Relaxed surfaces of HfNbSn (I4/mmm)

Miller indices refer to the conventional cell with roughly a = 4.1 Å, c = 15.3 Å. A slab's termination, or an adsorbate's site, needn't be the most stable one. Unless it was free, the lattice is the bulk crystal's, which may come from another functional.

A (100) slab (8 Hf, 8 Nb and 8 Sn atoms), relaxed in r2SCAN:
24
Lattice="4.0498 0 0 0 15.2754 0 0 0 21.0747" pbc="T T F"
Sn 0 5.454 7.075
Sn 0 9.822 7.075
Nb 2.025 7.638 7.401
Nb 2.025 0 7.836
Hf 0 2.399 7.778
Hf 0 12.876 7.778
Hf 2.025 5.036 9.229
Nb 0 7.638 9.247
Hf 2.025 10.24 9.229
Nb 0 0 9.815
Sn 2.025 2.156 9.81
Sn 2.025 13.119 9.81
Sn 0 5.481 11.264
Nb 2.025 7.638 11.26
Sn 0 9.794 11.264
Nb 2.025 0 11.828
Hf 0 2.602 11.846
Hf 0 12.673 11.846
Nb 0 7.638 13.238
Hf 2.025 5.238 13.297
Hf 2.025 10.037 13.297
Nb 0 0 13.673
Sn 2.025 2.184 14
Sn 2.025 13.091 14

A (100) slab with H added as an adsorbate (1 H, 16 Hf, 16 Nb and 16 Sn atoms), relaxed in r2SCAN with the first 24 atoms held:
49
Lattice="8.0996 0 0 0 15.2754 0 0 0 21.0747" pbc="T T F"
Sn 0 5.454 5.825
Sn 4.05 5.454 5.825
Sn 0 9.822 5.825
Sn 4.05 9.822 5.825
Nb 2.025 7.638 6.151
Nb 6.075 7.638 6.151
Hf 0 2.399 6.528
Hf 4.05 2.399 6.528
Hf 0 12.876 6.528
Hf 4.05 12.876 6.528
Nb 2.025 0 6.586
Nb 6.075 0 6.586
Hf 2.025 5.036 7.979
Hf 6.075 5.036 7.979
Nb 0 7.638 7.997
Nb 4.05 7.638 7.997
Hf 2.025 10.24 7.979
Hf 6.075 10.24 7.979
Nb 0 0 8.565
Nb 4.05 0 8.565
Sn 2.025 2.156 8.56
Sn 6.075 2.156 8.56
Sn 2.025 13.119 8.56
Sn 6.075 13.119 8.56
Sn 0 9.784 9.941
Sn 0 5.487 10.032
Sn 4.05 5.478 10.003
Nb 2.035 7.639 10.008
Nb 6.064 7.639 10.008
Sn 4.05 9.808 10.067
Hf 0 2.599 10.599
Hf 4.05 2.604 10.599
Hf 0 12.64 10.591
Hf 4.05 12.686 10.607
Nb 2.028 15.273 10.578
Nb 6.071 15.273 10.578
Hf 2.05 5.201 12.034
Hf 6.049 5.201 12.034
Nb 4.05 7.625 11.977
Nb 0 7.691 11.984
Hf 1.902 10.053 12.043
Hf 6.198 10.053 12.043
Nb 0 0.01 12.419
Nb 4.05 15.252 12.426
Sn 2.027 2.176 12.755
Sn 6.072 2.176 12.755
Sn 2.007 13.087 12.75
Sn 6.092 13.087 12.75
H 0 9.416 12.97

A (100) slab with H added as an adsorbate (1 H, 16 Hf, 16 Nb and 16 Sn atoms), relaxed in r2SCAN with the first 24 atoms held:
49
Lattice="8.0996 0 0 0 15.2754 0 0 0 21.0747" pbc="T T F"
Sn 0 5.454 5.825
Sn 4.05 5.454 5.825
Sn 0 9.822 5.825
Sn 4.05 9.822 5.825
Nb 2.025 7.638 6.151
Nb 6.075 7.638 6.151
Hf 0 2.399 6.528
Hf 4.05 2.399 6.528
Hf 0 12.876 6.528
Hf 4.05 12.876 6.528
Nb 2.025 0 6.586
Nb 6.075 0 6.586
Hf 2.025 5.036 7.979
Hf 6.075 5.036 7.979
Nb 0 7.638 7.997
Nb 4.05 7.638 7.997
Hf 2.025 10.24 7.979
Hf 6.075 10.24 7.979
Nb 0 0 8.565
Nb 4.05 0 8.565
Sn 2.025 2.156 8.56
Sn 6.075 2.156 8.56
Sn 2.025 13.119 8.56
Sn 6.075 13.119 8.56
Nb 2.025 7.62 9.936
Sn 4.07 5.49 10.025
Sn 8.079 5.49 10.025
Nb 6.075 7.64 10.041
Sn 4.056 9.782 10.031
Sn 8.093 9.782 10.031
Hf 0.025 2.603 10.602
Hf 4.025 2.603 10.602
Hf 0.016 12.671 10.588
Hf 4.034 12.671 10.588
Nb 2.025 15.269 10.588
Nb 6.075 15.274 10.574
Hf 2.025 5.071 12.006
Nb 0.248 7.622 12.039
Nb 3.802 7.622 12.039
Hf 2.025 10.103 12.035
Hf 6.075 5.339 12.08
Hf 6.075 9.869 12.084
Nb 4.138 15.251 12.429
Nb 8.012 15.251 12.429
Sn 6.075 2.222 12.738
Sn 6.075 13.018 12.727
Sn 2.025 13.107 12.743
Sn 2.025 2.101 12.771
H 2.025 8.331 13.015
